Relaxed structures: Pnma SrSnO3(010) on Fm-3m CrN(100)

1 cell of SrSnO3(010) on 2 of CrN(100), with [001] along [01-1]; the film is strained by +4.4% and +0.8% in the plane and −1.4% along its normal. The learned potential PET-MAD placed the film on the substrate, for up to three pairs of terminations. DFT then relaxed up to 6 Å on each side of the interface, with the rest of the substrate held and the rest of the film rigid, and the same atoms of each slab alone.

The interface (44 Cr, 44 N, 30 O, 10 Sn and 10 Sr atoms), relaxed in r2SCAN+rVV10:
138
Lattice="0 5.7655 0 -5.9706 0 0 0 0 53.76" pbc="T T F"
N -4.478 0.397 6.533
N -1.493 0.397 6.533
Cr -2.985 1.839 6.533
Cr 0 1.839 6.533
N -4.478 3.28 6.533
N -1.493 3.28 6.533
Cr -2.985 4.721 6.533
Cr 0 4.721 6.533
Cr -4.478 0.502 8.605
Cr -1.493 0.502 8.605
N -2.985 1.943 8.605
N 0 1.943 8.605
Cr -4.478 3.385 8.605
Cr -1.493 3.385 8.605
N -2.985 4.826 8.605
N 0 4.826 8.605
N -4.478 0.606 10.678
N -1.493 0.606 10.678
Cr -2.985 2.048 10.678
Cr 0 2.048 10.678
N -4.478 3.489 10.678
N -1.493 3.489 10.678
Cr -2.985 4.93 10.678
Cr 0 4.93 10.678
Cr -4.478 0.711 12.75
Cr -1.493 0.711 12.75
N -2.985 2.152 12.75
N 0 2.152 12.75
Cr -4.478 3.593 12.75
Cr -1.493 3.593 12.75
N -2.985 5.035 12.75
N 0 5.035 12.75
N -4.478 0.815 14.822
N -1.493 0.815 14.822
Cr -2.985 2.256 14.822
Cr 0 2.256 14.822
N -4.478 3.698 14.822
N -1.493 3.698 14.822
Cr -2.985 5.139 14.822
Cr 0 5.139 14.822
Cr -4.478 0.919 16.895
Cr -1.493 0.919 16.895
N -2.985 2.361 16.895
N 0 2.361 16.895
Cr -4.478 3.802 16.895
Cr -1.493 3.802 16.895
N -2.985 5.244 16.895
N 0 5.244 16.895
N -4.478 1.024 18.967
N -1.493 1.024 18.967
Cr -2.985 2.465 18.967
Cr 0 2.465 18.967
N -4.478 3.906 18.967
N -1.493 3.906 18.967
Cr -2.985 5.348 18.967
Cr 0 5.348 18.967
Cr -4.478 1.128 21.039
Cr -1.493 1.128 21.039
N -2.985 2.57 21.039
N 0 2.57 21.039
Cr -4.478 4.011 21.039
Cr -1.493 4.011 21.039
N -2.985 5.452 21.039
N 0 5.452 21.039
N -4.478 1.227 23.122
N -1.493 1.23 23.071
Cr -2.983 2.672 23.107
Cr -0.002 2.672 23.107
N -4.478 4.116 23.07
N -1.493 4.112 23.122
Cr -5.969 5.555 23.106
Cr -2.988 5.555 23.106
Cr -4.478 1.348 25.157
Cr -1.493 1.345 25.178
N -5.966 2.779 25.174
N -2.991 2.779 25.174
Cr -4.478 4.226 25.18
Cr -1.493 4.229 25.159
N -2.98 5.661 25.194
N -0.006 5.661 25.194
N -1.493 1.441 27.149
Cr -2.988 0.012 27.234
Cr 0.001 0.012 27.233
Cr -2.983 2.898 27.227
Cr -0.002 2.899 27.228
N -4.479 4.334 27.154
N -4.478 1.437 27.306
N -1.492 4.332 27.307
O -5.965 2.887 29.278
O -2.987 2.883 29.275
Sn -4.488 1.457 29.43
Sn -1.503 4.306 29.431
O -0.009 0.006 29.468
O -2.989 5.761 29.463
Sr -1.599 1.436 31.294
Sr -4.58 4.326 31.29
O -4.358 1.785 31.39
O -1.387 3.975 31.391
O -0.148 0.187 33.045
O -3.136 5.572 33.053
Sn -4.433 1.425 33.372
Sn -1.448 4.336 33.372
O -2.76 2.694 33.628
O -5.746 3.065 33.621
O -4.565 1.023 35.346
Sr -1.256 1.482 35.346
Sr -4.25 4.282 35.345
O -1.558 4.733 35.345
O -2.774 2.7 37.043
O -5.753 3.063 37.05
Sn -4.444 1.439 37.337
Sn -1.459 4.319 37.336
O -0.143 0.174 37.63
O -3.135 5.579 37.622
Sr -1.662 1.392 39.328
O -4.324 1.852 39.328
O -1.36 3.908 39.328
Sr -4.637 4.359 39.328
O -0.145 0.177 41.026
O -3.134 5.579 41.034
Sn -4.444 1.438 41.319
Sn -1.457 4.32 41.319
O -2.773 2.699 41.614
O -5.753 3.062 41.604
O -4.575 1.02 43.308
Sr -1.24 1.478 43.272
Sr -4.225 4.28 43.27
O -1.583 4.74 43.307
O -2.741 2.662 44.989
O -5.726 3.101 44.987
Sn -4.466 1.429 45.301
Sn -1.48 4.333 45.302
O -0.205 0.228 45.551
O -3.19 5.534 45.551
Sr -1.743 1.532 47.068
Sr -4.726 4.23 47.067
O -4.306 1.788 47.278
O -1.319 3.974 47.279

The strained slab of Pnma SrSnO3(010) alone (30 O, 10 Sn and 10 Sr atoms), relaxed in r2SCAN+rVV10:
50
Lattice="0 5.7655 0 -5.9706 0 0 0 0 32" pbc="T T F"
O -2.86 2.75 6.977
O -5.848 2.986 6.991
Sn -4.482 1.474 7.17
Sn -1.499 4.266 7.17
O -0.064 0.059 7.365
O -3.05 5.68 7.364
Sr -1.611 1.401 9.049
O -4.363 1.796 9.133
O -1.394 3.945 9.134
Sr -4.598 4.341 9.053
O -0.144 0.164 10.809
O -3.132 5.576 10.819
Sn -4.442 1.42 11.117
Sn -1.458 4.323 11.117
O -2.782 2.699 11.393
O -5.767 3.044 11.385
O -4.572 1.016 13.095
Sr -1.262 1.475 13.095
Sr -4.256 4.275 13.095
O -1.564 4.725 13.095
O -2.78 2.692 14.792
O -5.759 3.055 14.8
Sn -4.45 1.431 15.086
Sn -1.465 4.311 15.086
O -0.149 0.166 15.379
O -3.141 5.572 15.372
Sr -1.668 1.384 17.077
O -4.33 1.844 17.078
O -1.366 3.9 17.077
Sr -4.643 4.351 17.077
O -0.151 0.17 18.775
O -3.14 5.572 18.784
Sn -4.45 1.431 19.068
Sn -1.463 4.313 19.068
O -2.779 2.691 19.363
O -5.759 3.054 19.354
Sr -1.246 1.471 21.021
Sr -4.231 4.273 21.019
O -4.581 1.012 21.057
O -1.589 4.732 21.056
O -2.748 2.654 22.738
O -5.732 3.093 22.737
Sn -4.472 1.422 23.051
Sn -1.486 4.325 23.051
O -0.211 0.221 23.3
O -3.196 5.526 23.3
Sr -1.749 1.524 24.817
Sr -4.732 4.223 24.816
O -4.312 1.781 25.027
O -1.325 3.966 25.028
